Relaxed structures from a DFT study of Mo at the Σ7 (21-30)[0001] symmetric tilt grain boundary in hcp Ru

They can include metastable forms and reference structures, such as a clean host or a free molecule. Learned potentials proposed many of the starting structures, and made any amorphous part.

A periodic cell (MoRu107), relaxed in r2SCAN with the first 16 atoms held:
108
Lattice="4.2623 7.1544 0 -4.2623 7.1544 0 0 0 24.4834" pbc="T T T"
Ru 1.066 2.713 0.559
Ru -1.065 4.311 0.594
Ru 1.066 9.867 0.559
Ru -1.065 11.465 0.594
Ru -3.196 7.284 0.99
Ru 1.066 7.285 0.99
Ru -1.065 8.839 1.774
Ru 3.197 8.84 1.774
Ru 1.066 2.329 22.514
Ru 1.066 9.484 22.514
Ru -1.065 6.449 23.426
Ru 3.197 6.448 23.426
Ru 1.066 4.989 23.677
Ru 1.066 12.144 23.677
Ru -1.065 8.812 23.876
Ru 3.197 8.812 23.876
Ru 1.066 4.815 2.068
Ru 1.066 11.969 2.068
Ru -1.065 6.302 2.338
Ru 3.197 6.302 2.339
Ru 1.066 2.237 3.128
Ru 1.066 9.391 3.128
Ru -1.065 3.785 3.302
Ru -1.065 10.94 3.301
Ru -3.196 6.848 3.831
Ru 1.066 6.848 3.831
Ru -1.065 8.366 4.287
Ru 3.198 8.365 4.287
Ru 1.066 4.296 4.775
Ru 1.066 11.45 4.775
Ru -1.065 5.839 5.032
Ru 3.197 5.838 5.032
Ru -3.197 8.884 5.739
Ru 1.067 8.883 5.739
Ru -1.065 3.263 5.987
Ru -1.065 10.417 5.988
Ru -3.197 6.35 6.515
Ru 1.066 6.35 6.515
Ru -1.065 7.874 6.922
Ru 3.197 7.874 6.921
Ru 1.066 3.794 7.444
Ru 1.066 10.949 7.443
Ru -1.065 5.327 7.669
Ru -1.065 12.479 7.67
Ru -3.198 8.405 8.4
Ru 1.067 8.405 8.4
Ru -1.065 2.777 8.677
Ru -1.065 9.932 8.673
Ru -3.199 5.846 9.104
Ru 1.07 5.846 9.104
Ru -1.065 7.357 9.544
Ru 3.197 7.361 9.555
Ru 1.071 3.268 10.156
Ru 1.061 10.423 10.156
Ru -1.066 4.835 10.266
Ru -1.066 11.992 10.281
Ru -3.187 7.878 11.167
Ru 1.058 7.879 11.168
Ru -1.065 2.183 11.424
Ru -1.065 9.337 11.434
Ru -3.191 5.507 11.633
Ru 1.06 5.508 11.633
Ru 1.066 2.855 12.837
Ru -1.065 4.453 12.796
Ru 1.066 10.01 12.837
Ru -1.066 11.61 12.809
Mo 3.198 7.077 13.122
Ru -1.066 7.028 13.237
Ru -3.183 5.465 14.015
Ru 1.053 5.465 14.016
Ru -1.065 2.342 14.307
Ru -1.064 9.498 14.308
Ru -3.2 8.007 14.573
Ru 1.069 8.006 14.573
Ru -1.065 4.92 15.383
Ru -1.065 12.078 15.373
Ru 1.069 3.368 15.548
Ru 1.063 10.523 15.548
Ru -1.065 7.458 16.075
Ru 3.198 7.456 16.09
Ru -3.199 5.95 16.527
Ru 1.07 5.95 16.527
Ru -1.065 2.862 17.018
Ru -1.065 10.018 17.021
Ru -3.196 8.475 17.278
Ru 1.067 8.476 17.278
Ru -1.065 5.435 17.982
Ru 3.197 5.433 17.981
Ru 1.067 3.898 18.232
Ru 1.066 11.053 18.232
Ru -1.065 7.966 18.761
Ru 3.197 7.968 18.763
Ru -3.196 6.444 19.168
Ru 1.066 6.444 19.168
Ru -1.065 3.369 19.688
Ru -1.065 10.522 19.688
Ru 1.066 1.838 19.913
Ru 1.066 8.993 19.913
Ru -1.065 5.914 20.644
Ru 3.197 5.914 20.646
Ru 1.066 4.386 20.919
Ru 1.066 11.54 20.919
Ru -1.065 8.476 21.347
Ru 3.197 8.475 21.346
Ru -3.196 6.959 21.796
Ru 1.065 6.959 21.796
Ru -1.065 3.902 22.402
Ru -1.065 11.057 22.402

A periodic cell (MoRu107), relaxed in r2SCAN with the first 16 atoms held:
108
Lattice="4.2623 7.1544 0 -4.2623 7.1544 0 0 0 24.4834" pbc="T T T"
Ru 1.066 2.713 0.559
Ru -1.065 4.311 0.594
Ru 1.066 9.867 0.559
Ru -1.065 11.465 0.594
Ru -3.196 7.284 0.99
Ru 1.066 7.285 0.99
Ru -1.065 8.839 1.774
Ru 3.197 8.84 1.774
Ru 1.066 2.329 22.514
Ru 1.066 9.484 22.514
Ru -1.065 6.449 23.426
Ru 3.197 6.448 23.426
Ru 1.066 4.989 23.677
Ru 1.066 12.144 23.677
Ru -1.065 8.812 23.876
Ru 3.197 8.812 23.876
Ru 1.066 4.813 2.068
Ru 1.066 11.968 2.068
Ru -1.065 6.299 2.338
Ru 3.197 6.299 2.338
Ru 1.066 2.232 3.13
Ru 1.066 9.386 3.128
Ru -1.066 3.781 3.301
Ru -1.065 10.935 3.301
Ru -3.196 6.843 3.828
Ru 1.066 6.842 3.832
Ru -1.063 8.359 4.285
Ru 3.196 8.359 4.285
Ru 1.066 4.29 4.773
Ru 1.066 11.442 4.775
Ru -1.065 5.832 5.034
Ru 3.198 5.832 5.034
Ru -3.196 8.875 5.731
Ru 1.066 8.876 5.739
Ru -1.064 3.254 5.986
Ru -1.066 10.408 5.986
Ru -3.197 6.342 6.52
Ru 1.065 6.341 6.517
Ru -1.066 7.86 6.922
Ru 3.197 7.86 6.921
Ru 1.066 3.784 7.444
Ru 1.065 10.935 7.441
Ru -1.065 5.315 7.669
Ru -1.065 12.469 7.669
Ru -3.197 8.389 8.399
Ru 1.066 8.394 8.401
Ru -1.063 2.758 8.676
Ru -1.067 9.912 8.676
Ru -3.196 5.826 9.104
Ru 1.066 5.826 9.103
Ru -1.067 7.349 9.559
Ru 3.198 7.349 9.559
Ru 1.066 10.397 10.147
Ru 1.066 3.257 10.152
Ru -1.065 4.812 10.27
Ru -1.066 11.966 10.27
Mo -3.197 7.881 11.194
Ru 1.066 7.889 11.191
Ru -1.066 2.188 11.448
Ru -1.065 9.342 11.448
Ru -3.197 5.49 11.631
Ru 1.066 5.512 11.628
Ru -1.067 4.467 12.807
Ru 1.066 10.012 12.849
Ru -1.063 11.621 12.808
Ru 1.066 2.911 12.863
Ru -1.061 7.04 13.224
Ru 3.191 7.04 13.223
Ru -3.196 5.49 14.02
Ru 1.066 5.483 14.02
Ru -1.062 2.36 14.312
Ru -1.068 9.515 14.312
Ru -3.197 8.029 14.559
Ru 1.065 8.028 14.582
Ru -1.066 4.933 15.377
Ru -1.065 12.087 15.377
Ru 1.066 10.542 15.548
Ru 1.066 3.384 15.555
Ru -1.067 7.476 16.07
Ru 3.2 7.476 16.069
Ru -3.196 5.958 16.534
Ru 1.066 5.959 16.531
Ru -1.066 2.873 17.021
Ru -1.065 10.027 17.021
Ru -3.196 8.486 17.279
Ru 1.066 8.484 17.275
Ru -1.065 5.441 17.985
Ru 3.197 5.441 17.985
Ru 1.066 3.907 18.234
Ru 1.066 11.061 18.233
Ru -1.066 7.973 18.759
Ru 3.196 7.973 18.759
Ru -3.196 6.45 19.168
Ru 1.066 6.451 19.168
Ru -1.066 3.374 19.688
Ru -1.065 10.528 19.688
Ru 1.066 1.842 19.911
Ru 1.066 8.997 19.912
Ru -1.065 5.918 20.644
Ru 3.197 5.918 20.644
Ru 1.066 4.389 20.919
Ru 1.066 11.544 20.919
Ru -1.065 8.479 21.347
Ru 3.197 8.479 21.347
Ru -3.197 6.962 21.797
Ru 1.066 6.962 21.797
Ru -1.065 3.903 22.402
Ru -1.065 11.058 22.402

A periodic cell (MoRu107), relaxed in r2SCAN with the first 16 atoms held:
108
Lattice="4.2623 7.1544 0 -4.2623 7.1544 0 0 0 24.4834" pbc="T T T"
Ru 1.066 2.713 0.559
Ru -1.065 4.311 0.594
Ru 1.066 9.867 0.559
Ru -1.065 11.465 0.594
Ru -3.196 7.284 0.99
Ru 1.066 7.285 0.99
Ru -1.065 8.839 1.774
Ru 3.197 8.84 1.774
Ru 1.066 2.329 22.514
Ru 1.066 9.484 22.514
Ru -1.065 6.449 23.426
Ru 3.197 6.448 23.426
Ru 1.066 4.989 23.677
Ru 1.066 12.144 23.677
Ru -1.065 8.812 23.876
Ru 3.197 8.812 23.876
Ru 1.066 4.816 2.068
Ru 1.066 11.97 2.068
Ru -1.065 6.302 2.338
Ru 3.197 6.302 2.338
Ru 1.066 2.238 3.127
Ru 1.066 9.392 3.128
Ru -1.065 3.786 3.3
Ru -1.065 10.94 3.3
Ru -3.196 6.849 3.831
Ru 1.067 6.85 3.83
Ru -1.065 8.368 4.287
Ru 3.198 8.368 4.287
Ru 1.067 4.297 4.774
Ru 1.067 11.451 4.774
Ru -1.064 5.84 5.032
Ru 3.198 5.84 5.032
Ru -3.196 8.884 5.741
Ru 1.067 8.885 5.74
Ru -1.065 3.264 5.987
Ru -1.064 10.418 5.987
Ru -3.196 6.351 6.514
Ru 1.066 6.351 6.514
Ru -1.064 7.874 6.923
Ru 3.197 7.874 6.923
Ru 1.066 3.798 7.442
Ru 1.066 10.952 7.442
Ru -1.065 5.328 7.669
Ru -1.064 12.482 7.668
Ru -3.196 8.407 8.395
Ru 1.067 8.405 8.399
Ru -1.065 2.779 8.672
Ru -1.064 9.933 8.672
Ru -3.195 5.846 9.103
Ru 1.067 5.847 9.103
Ru -1.067 7.364 9.558
Ru 3.2 7.364 9.559
Ru 1.067 3.264 10.149
Ru 1.067 10.426 10.155
Ru -1.064 4.835 10.27
Ru -1.065 11.989 10.27
Ru -3.195 7.887 11.204
Ru 1.067 7.884 11.172
Ru -1.061 2.191 11.433
Ru -1.069 9.346 11.433
Ru -3.196 5.514 11.631
Ru 1.066 5.513 11.631
Ru 1.067 2.903 12.82
Ru -1.07 4.464 12.8
Ru 1.067 10.013 12.819
Ru -1.058 11.618 12.8
Ru -1.04 7.04 13.201
Ru 3.173 7.04 13.201
Ru -3.195 5.463 14.019
Ru 1.067 5.479 14.02
Ru -1.077 2.364 14.303
Ru -1.051 9.518 14.303
Mo -3.196 8.01 14.522
Ru 1.066 8.025 14.567
Ru -1.065 4.922 15.375
Ru -1.064 12.076 15.375
Ru 1.067 3.376 15.554
Ru 1.067 10.529 15.565
Ru -1.066 7.472 16.066
Ru 3.2 7.472 16.066
Ru -3.195 5.943 16.531
Ru 1.067 5.944 16.529
Ru -1.061 2.862 17.015
Ru -1.067 10.016 17.015
Ru -3.195 8.484 17.284
Ru 1.067 8.48 17.277
Ru -1.065 5.434 17.985
Ru 3.198 5.434 17.985
Ru 1.067 3.898 18.231
Ru 1.067 11.053 18.234
Ru -1.067 7.966 18.757
Ru 3.199 7.966 18.757
Ru -3.196 6.446 19.164
Ru 1.067 6.447 19.166
Ru -1.064 3.369 19.689
Ru -1.065 10.524 19.689
Ru 1.067 1.839 19.919
Ru 1.067 8.994 19.911
Ru -1.065 5.915 20.642
Ru 3.197 5.915 20.642
Ru 1.066 4.388 20.921
Ru 1.066 11.54 20.92
Ru -1.063 8.475 21.349
Ru 3.197 8.475 21.349
Ru -3.196 6.959 21.798
Ru 1.066 6.958 21.796
Ru -1.065 3.901 22.403
Ru -1.064 11.056 22.402

A periodic cell (MoRu107), relaxed in r2SCAN with the first 16 atoms held:
108
Lattice="4.2623 7.1544 0 -4.2623 7.1544 0 0 0 24.4834" pbc="T T T"
Ru 1.066 2.713 0.559
Ru -1.065 4.311 0.594
Ru 1.066 9.867 0.559
Ru -1.065 11.465 0.594
Ru -3.196 7.284 0.99
Ru 1.066 7.285 0.99
Ru -1.065 8.839 1.774
Ru 3.197 8.84 1.774
Ru 1.066 2.329 22.514
Ru 1.066 9.484 22.514
Ru -1.065 6.449 23.426
Ru 3.197 6.448 23.426
Ru 1.066 4.989 23.677
Ru 1.066 12.144 23.677
Ru -1.065 8.812 23.876
Ru 3.197 8.812 23.876
Ru 1.067 4.813 2.068
Ru 1.066 11.968 2.068
Ru -1.066 6.301 2.338
Ru 3.197 6.301 2.339
Ru 1.065 2.236 3.127
Ru 1.066 9.391 3.127
Ru -1.066 3.783 3.301
Ru -1.065 10.937 3.303
Ru -3.196 6.847 3.83
Ru 1.066 6.848 3.83
Ru -1.065 8.363 4.283
Ru 3.197 8.365 4.285
Ru 1.066 4.296 4.772
Ru 1.066 11.45 4.772
Ru -1.065 5.837 5.03
Ru 3.197 5.838 5.031
Ru -3.196 8.883 5.738
Ru 1.065 8.883 5.737
Ru -1.065 3.263 5.988
Ru -1.065 10.418 5.981
Ru -3.196 6.347 6.515
Ru 1.064 6.347 6.515
Ru -1.065 7.871 6.919
Ru 3.197 7.872 6.919
Ru 1.067 3.791 7.442
Ru 1.064 10.946 7.442
Ru -1.065 5.318 7.667
Ru -1.065 12.476 7.665
Ru -3.194 8.404 8.398
Ru 1.063 8.404 8.399
Ru -1.065 2.771 8.669
Ru -1.066 9.929 8.666
Ru -3.2 5.845 9.104
Ru 1.07 5.845 9.104
Ru -1.066 7.359 9.548
Ru 3.197 7.367 9.543
Ru 1.063 3.267 10.152
Ru 1.069 10.421 10.152
Ru -1.066 4.834 10.272
Ru -1.066 11.993 10.275
Ru -3.218 7.865 11.178
Ru 1.087 7.865 11.178
Ru -1.066 2.195 11.433
Mo -1.066 9.303 11.437
Ru -3.187 5.495 11.635
Ru 1.055 5.495 11.635
Ru 1.059 2.866 12.85
Ru -1.066 4.458 12.812
Ru 1.073 10.02 12.85
Ru -1.066 11.619 12.8
Ru -1.066 7.042 13.2
Ru 3.197 7.042 13.233
Ru -3.201 5.477 14.02
Ru 1.07 5.477 14.02
Ru -1.065 2.342 14.321
Ru -1.065 9.503 14.323
Ru -3.196 8.018 14.58
Ru 1.065 8.018 14.58
Ru -1.065 4.917 15.381
Ru -1.065 12.074 15.382
Ru 1.067 3.376 15.55
Ru 1.063 10.531 15.55
Ru -1.065 7.463 16.072
Ru 3.197 7.467 16.076
Ru -3.195 5.949 16.533
Ru 1.065 5.949 16.533
Ru -1.065 2.866 17.021
Ru -1.065 10.021 17.026
Ru -3.195 8.477 17.278
Ru 1.065 8.477 17.278
Ru -1.065 5.433 17.988
Ru 3.197 5.436 17.987
Ru 1.066 3.901 18.237
Ru 1.066 11.055 18.237
Ru -1.066 7.966 18.761
Ru 3.197 7.967 18.762
Ru -3.196 6.446 19.169
Ru 1.065 6.445 19.169
Ru -1.065 3.368 19.69
Ru -1.066 10.523 19.689
Ru 1.066 1.838 19.913
Ru 1.066 8.992 19.913
Ru -1.065 5.914 20.644
Ru 3.197 5.914 20.644
Ru 1.066 4.386 20.919
Ru 1.066 11.54 20.919
Ru -1.065 8.475 21.348
Ru 3.198 8.475 21.349
Ru -3.197 6.959 21.797
Ru 1.066 6.959 21.797
Ru -1.065 3.903 22.404
Ru -1.065 11.057 22.404

A periodic cell (MoRu107), relaxed in r2SCAN with the first 16 atoms held:
108
Lattice="4.2623 7.1544 0 -4.2623 7.1544 0 0 0 24.4834" pbc="T T T"
Ru 1.066 2.713 0.559
Ru -1.065 4.311 0.594
Ru 1.066 9.867 0.559
Ru -1.065 11.465 0.594
Ru -3.196 7.284 0.99
Ru 1.066 7.285 0.99
Ru -1.065 8.839 1.774
Ru 3.197 8.84 1.774
Ru 1.066 2.329 22.514
Ru 1.066 9.484 22.514
Ru -1.065 6.449 23.426
Ru 3.197 6.448 23.426
Ru 1.066 4.989 23.677
Ru 1.066 12.144 23.677
Ru -1.065 8.812 23.876
Ru 3.197 8.812 23.876
Ru 1.066 4.812 2.067
Ru 1.067 11.966 2.067
Ru -1.065 6.298 2.335
Ru 3.197 6.299 2.337
Ru 1.066 2.232 3.126
Ru 1.066 9.386 3.126
Ru -1.065 3.778 3.3
Ru -1.065 10.935 3.298
Ru -3.196 6.842 3.831
Ru 1.067 6.841 3.832
Ru -1.064 8.36 4.281
Ru 3.198 8.358 4.286
Ru 1.067 4.284 4.776
Ru 1.067 11.438 4.776
Ru -1.064 5.829 5.038
Ru 3.198 5.83 5.036
Ru -3.195 8.867 5.74
Ru 1.065 8.868 5.74
Ru -1.064 3.248 5.989
Ru -1.064 10.402 5.991
Ru -3.191 6.338 6.521
Ru 1.061 6.338 6.521
Ru -1.064 7.845 6.91
Ru 3.198 7.846 6.918
Ru 1.066 3.779 7.444
Ru 1.067 10.933 7.443
Ru -1.064 5.311 7.665
Ru -1.064 12.468 7.655
Ru -3.19 8.385 8.4
Ru 1.061 8.385 8.4
Ru -1.064 2.756 8.677
Ru -1.064 9.923 8.681
Ru -3.21 5.819 9.108
Ru 1.082 5.819 9.108
Ru 3.198 7.347 9.557
Mo -1.065 7.355 9.641
Ru 1.077 3.242 10.158
Ru 1.058 10.396 10.158
Ru -1.064 4.78 10.264
Ru -1.064 11.977 10.284
Ru -3.227 7.883 11.213
Ru 1.098 7.883 11.214
Ru -1.064 2.216 11.425
Ru -1.065 9.341 11.46
Ru -3.173 5.504 11.627
Ru 1.043 5.504 11.627
Ru 1.065 2.878 12.842
Ru -1.064 4.472 12.817
Ru 1.069 10.033 12.842
Ru -1.064 11.629 12.799
Ru 3.197 7.047 13.245
Ru -1.065 7.052 13.193
Ru -3.201 5.494 14.015
Ru 1.072 5.494 14.015
Ru -1.064 2.366 14.317
Ru -1.064 9.519 14.312
Ru -3.196 8.031 14.575
Ru 1.066 8.031 14.575
Ru -1.064 4.94 15.377
Ru -1.064 12.095 15.372
Ru 1.067 3.394 15.546
Ru 1.066 10.548 15.546
Ru -1.064 7.481 16.072
Ru 3.198 7.484 16.073
Ru -3.194 5.964 16.531
Ru 1.066 5.964 16.531
Ru -1.064 2.88 17.017
Ru -1.064 10.034 17.018
Ru -3.195 8.491 17.275
Ru 1.067 8.492 17.275
Ru -1.064 5.445 17.986
Ru 3.198 5.445 17.983
Ru 1.067 3.911 18.232
Ru 1.067 11.066 18.232
Ru -1.065 7.978 18.756
Ru 3.197 7.978 18.758
Ru -3.196 6.454 19.168
Ru 1.067 6.454 19.168
Ru -1.065 3.377 19.688
Ru -1.065 10.532 19.687
Ru 1.067 1.847 19.911
Ru 1.067 9.001 19.911
Ru -1.065 5.92 20.644
Ru 3.197 5.92 20.643
Ru 1.067 4.392 20.919
Ru 1.066 11.546 20.919
Ru -1.065 8.481 21.346
Ru 3.198 8.481 21.347
Ru -3.196 6.963 21.797
Ru 1.066 6.964 21.797
Ru -1.065 3.904 22.402
Ru -1.065 11.058 22.402

A periodic cell (MoRu107), relaxed in r2SCAN with the first 16 atoms held:
108
Lattice="4.2623 7.1544 0 -4.2623 7.1544 0 0 0 24.4834" pbc="T T T"
Ru 1.066 2.713 0.559
Ru -1.065 4.311 0.594
Ru 1.066 9.867 0.559
Ru -1.065 11.465 0.594
Ru -3.196 7.284 0.99
Ru 1.066 7.285 0.99
Ru -1.065 8.839 1.774
Ru 3.197 8.84 1.774
Ru 1.066 2.329 22.514
Ru 1.066 9.484 22.514
Ru -1.065 6.449 23.426
Ru 3.197 6.448 23.426
Ru 1.066 4.989 23.677
Ru 1.066 12.144 23.677
Ru -1.065 8.812 23.876
Ru 3.197 8.812 23.876
Ru 1.066 4.816 2.065
Ru 1.067 11.971 2.065
Ru -1.065 6.301 2.337
Ru 3.197 6.302 2.334
Ru 1.067 2.238 3.127
Ru 1.065 9.392 3.127
Ru -1.065 3.787 3.299
Ru -1.065 10.943 3.292
Ru -3.197 6.847 3.831
Ru 1.067 6.847 3.831
Ru -1.065 8.362 4.287
Ru 3.198 8.368 4.286
Ru 1.066 4.294 4.774
Ru 1.067 11.448 4.774
Ru -1.065 5.836 5.033
Ru 3.198 5.836 5.033
Ru -3.193 8.885 5.742
Ru 1.063 8.885 5.742
Ru -1.065 3.251 5.986
Ru -1.065 10.414 5.975
Ru -3.197 6.35 6.517
Ru 1.066 6.349 6.517
Ru -1.065 7.87 6.913
Ru 3.197 7.88 6.909
Ru 1.063 3.797 7.442
Ru 1.068 10.951 7.442
Ru -1.065 5.331 7.675
Ru -1.065 12.489 7.673
Ru -3.201 8.396 8.398
Ru 1.071 8.396 8.398
Ru -1.065 2.774 8.678
Mo -1.065 9.938 8.695
Ru -3.196 5.836 9.106
Ru 1.067 5.836 9.106
Ru -1.065 7.355 9.578
Ru 3.197 7.362 9.559
Ru 1.053 3.259 10.176
Ru 1.08 10.414 10.176
Ru -1.065 4.831 10.274
Ru -1.065 12.006 10.285
Ru -3.201 7.875 11.188
Ru 1.071 7.875 11.188
Ru -1.065 2.164 11.457
Ru -1.065 9.309 11.462
Ru -3.188 5.51 11.638
Ru 1.057 5.51 11.638
Ru 1.067 2.858 12.848
Ru -1.065 4.449 12.806
Ru 1.066 10.012 12.848
Ru -1.065 11.605 12.802
Ru -1.066 7.03 13.22
Ru 3.197 7.035 13.232
Ru -3.199 5.474 14.02
Ru 1.069 5.473 14.02
Ru -1.065 2.347 14.316
Ru -1.065 9.502 14.318
Ru -3.197 8.014 14.582
Ru 1.066 8.014 14.582
Ru -1.065 4.922 15.377
Ru -1.065 12.077 15.376
Ru 1.066 3.376 15.55
Ru 1.066 10.53 15.55
Ru -1.065 7.466 16.075
Ru 3.198 7.467 16.076
Ru -3.195 5.95 16.532
Ru 1.066 5.95 16.532
Ru -1.065 2.866 17.022
Ru -1.065 10.02 17.021
Ru -3.196 8.477 17.278
Ru 1.067 8.477 17.278
Ru -1.065 5.434 17.985
Ru 3.197 5.434 17.984
Ru 1.067 3.9 18.234
Ru 1.066 11.055 18.234
Ru -1.065 7.967 18.759
Ru 3.197 7.968 18.76
Ru -3.196 6.445 19.168
Ru 1.066 6.445 19.168
Ru -1.065 3.369 19.689
Ru -1.065 10.523 19.689
Ru 1.066 1.837 19.913
Ru 1.066 8.992 19.913
Ru -1.065 5.914 20.644
Ru 3.197 5.914 20.644
Ru 1.066 4.386 20.918
Ru 1.066 11.541 20.918
Ru -1.065 8.475 21.348
Ru 3.198 8.475 21.348
Ru -3.196 6.959 21.797
Ru 1.066 6.959 21.797
Ru -1.065 3.902 22.402
Ru -1.065 11.056 22.402

A periodic cell (MoRu107), relaxed in r2SCAN with the first 16 atoms held:
108
Lattice="4.2623 7.1544 0 -4.2623 7.1544 0 0 0 24.4834" pbc="T T T"
Ru 1.066 2.713 0.559
Ru -1.065 4.311 0.594
Ru 1.066 9.867 0.559
Ru -1.065 11.465 0.594
Ru -3.196 7.284 0.99
Ru 1.066 7.285 0.99
Ru -1.065 8.839 1.774
Ru 3.197 8.84 1.774
Ru 1.066 2.329 22.514
Ru 1.066 9.484 22.514
Ru -1.065 6.449 23.426
Ru 3.197 6.448 23.426
Ru 1.066 4.989 23.677
Ru 1.066 12.144 23.677
Ru -1.065 8.812 23.876
Ru 3.197 8.812 23.876
Ru 1.066 4.813 2.068
Ru 1.066 11.967 2.068
Ru -1.066 6.3 2.338
Ru 3.197 6.3 2.338
Ru 1.066 2.234 3.128
Ru 1.066 9.388 3.129
Ru -1.065 3.783 3.301
Ru -1.066 10.937 3.301
Ru -3.196 6.844 3.831
Ru 1.066 6.845 3.828
Ru -1.064 8.36 4.286
Ru 3.197 8.361 4.285
Ru 1.066 4.29 4.775
Ru 1.066 11.445 4.774
Ru -1.064 5.834 5.033
Ru 3.196 5.834 5.033
Ru -3.196 8.876 5.737
Ru 1.066 8.875 5.738
Ru -1.066 3.255 5.986
Ru -1.064 10.409 5.986
Ru -3.197 6.343 6.513
Ru 1.066 6.342 6.52
Ru -1.065 7.865 6.923
Ru 3.197 7.865 6.923
Ru 1.066 3.784 7.441
Ru 1.066 10.94 7.444
Ru -1.066 5.317 7.665
Ru -1.064 12.471 7.666
Ru -3.196 8.395 8.4
Ru 1.066 8.394 8.403
Ru -1.064 2.768 8.675
Ru -1.066 9.922 8.675
Ru -3.196 5.835 9.098
Ru 1.066 5.832 9.098
Ru -1.062 7.348 9.551
Ru 3.194 7.348 9.551
Ru 1.066 3.255 10.158
Ru 1.066 10.405 10.159
Ru -1.068 4.822 10.269
Ru -1.063 11.976 10.269
Ru -3.196 7.88 11.169
Ru 1.066 7.87 11.184
Ru -1.063 2.171 11.433
Ru -1.067 9.325 11.433
Ru -3.197 5.518 11.622
Ru 1.065 5.494 11.624
Ru 1.066 2.863 12.842
Ru -1.108 4.447 12.791
Ru 1.066 9.991 12.839
Ru -1.022 11.601 12.791
Ru -1.101 7.051 13.211
Ru 3.232 7.051 13.211
Ru -3.196 5.485 14.011
Mo 1.066 5.516 14.013
Ru -1.062 2.359 14.315
Ru -1.067 9.513 14.315
Ru -3.197 8.027 14.588
Ru 1.066 8.03 14.585
Ru -1.072 4.926 15.368
Ru -1.059 12.08 15.368
Ru 1.066 3.365 15.54
Ru 1.066 10.534 15.544
Ru -1.065 7.468 16.076
Ru 3.197 7.468 16.076
Ru -3.196 5.955 16.528
Ru 1.067 5.963 16.537
Ru -1.065 2.871 17.02
Ru -1.065 10.025 17.019
Ru -3.196 8.478 17.285
Ru 1.066 8.482 17.278
Ru -1.064 5.438 17.984
Ru 3.197 5.438 17.985
Ru 1.066 3.903 18.231
Ru 1.066 11.061 18.233
Ru -1.064 7.971 18.761
Ru 3.195 7.972 18.761
Ru 1.066 6.45 19.169
Ru -3.196 6.456 19.163
Ru -1.066 3.373 19.687
Ru -1.065 10.527 19.687
Ru 1.066 1.841 19.914
Ru 1.066 8.999 19.912
Ru -1.067 5.916 20.643
Ru 3.198 5.916 20.643
Ru 1.066 4.388 20.919
Ru 1.066 11.541 20.918
Ru -1.065 8.476 21.348
Ru 3.198 8.477 21.348
Ru -3.197 6.961 21.796
Ru 1.066 6.959 21.795
Ru -1.065 3.903 22.403
Ru -1.065 11.057 22.403

A slab (MoRu107, net moment 5.2 μB), relaxed in r2SCAN with the first 16 atoms held:
108
Lattice="4.2623 7.1544 0 -4.2623 7.1544 0 0 0 36.46" pbc="T T F"
Ru 1.067 2.347 16.278
Ru 1.067 9.502 16.278
Ru -1.064 6.462 17.182
Ru 3.198 6.462 17.182
Ru 1.067 4.999 17.436
Ru 1.067 12.153 17.436
Ru -1.064 8.826 17.639
Ru 3.198 8.826 17.639
Ru 1.067 2.718 18.807
Ru -1.064 4.32 18.838
Ru 1.067 9.873 18.807
Ru -1.064 11.473 18.838
Ru -3.195 7.293 19.244
Ru 1.067 7.293 19.244
Ru -1.064 8.841 20.022
Ru 3.198 8.842 20.022
Ru -1.06 4.422 6.47
Ru -1.069 11.576 6.47
Ru 1.067 2.904 6.746
Ru 1.067 10.027 6.764
Ru -1.09 6.951 7.304
Ru 3.223 6.951 7.304
Ru -3.196 5.437 7.576
Mo 1.067 5.429 7.579
Ru -1.064 2.345 8.145
Ru -1.065 9.499 8.145
Ru -3.195 8.007 8.441
Ru 1.067 8.007 8.426
Ru -1.061 4.936 9.019
Ru -1.067 12.091 9.019
Ru 1.067 3.399 9.306
Ru 1.067 10.56 9.304
Ru -1.063 7.469 9.891
Ru 3.197 7.469 9.891
Ru -3.195 5.949 10.219
Ru 1.067 5.958 10.223
Ru -1.063 2.875 10.8
Ru -1.066 10.03 10.8
Ru -3.195 8.482 11.076
Ru 1.067 8.495 11.07
Ru -1.059 5.437 11.72
Ru 3.193 5.437 11.72
Ru 1.067 3.907 11.989
Ru 1.067 11.067 11.989
Ru -1.062 7.977 12.541
Ru 3.196 7.977 12.541
Ru -3.195 6.459 12.904
Ru 1.067 6.457 12.919
Ru -1.065 3.388 13.449
Ru -1.064 10.542 13.449
Ru 1.067 1.852 13.684
Ru 1.067 9.01 13.683
Ru -1.066 5.927 14.39
Ru 3.2 5.927 14.39
Ru 1.067 4.402 14.686
Ru 1.067 11.556 14.685
Ru -1.065 8.488 15.117
Ru 3.199 8.488 15.116
Ru 1.067 6.969 15.548
Ru -3.195 6.971 15.551
Ru -1.065 3.915 16.168
Ru -1.064 11.069 16.168
Ru 1.067 4.814 20.317
Ru 1.067 11.969 20.316
Ru -1.064 6.302 20.596
Ru 3.198 6.302 20.596
Ru 1.067 2.236 21.374
Ru 1.067 9.391 21.374
Ru -1.064 3.785 21.547
Ru -1.064 10.939 21.547
Ru -3.195 6.846 22.091
Ru 1.067 6.846 22.091
Ru -1.064 8.363 22.531
Ru 3.198 8.363 22.531
Ru 1.067 4.296 23.026
Ru 1.067 11.451 23.026
Ru -1.064 5.836 23.305
Ru 3.198 5.835 23.304
Ru -3.195 8.878 23.977
Ru 1.067 8.878 23.977
Ru -1.064 3.267 24.227
Ru -1.064 10.421 24.227
Ru -3.195 6.339 24.78
Ru 1.067 6.339 24.78
Ru -1.064 7.861 25.15
Ru 3.198 7.861 25.15
Ru 1.067 3.784 25.695
Ru 1.067 10.939 25.695
Ru -1.064 5.31 25.962
Ru -1.064 12.464 25.961
Ru -3.195 8.41 26.614
Ru 1.067 8.41 26.614
Ru -1.064 2.785 26.908
Ru -1.064 9.94 26.909
Ru -3.195 5.827 27.438
Ru 1.067 5.827 27.438
Ru -1.064 7.341 27.795
Ru 3.198 7.341 27.794
Ru 1.067 3.288 28.35
Ru 1.067 10.442 28.35
Ru -1.064 4.814 28.642
Ru -1.064 11.969 28.643
Ru -3.195 7.732 29.193
Ru 1.067 7.732 29.193
Ru -1.064 2.22 29.443
Ru -1.064 9.374 29.443
Ru -3.195 5.502 29.959
Ru 1.066 5.502 29.959
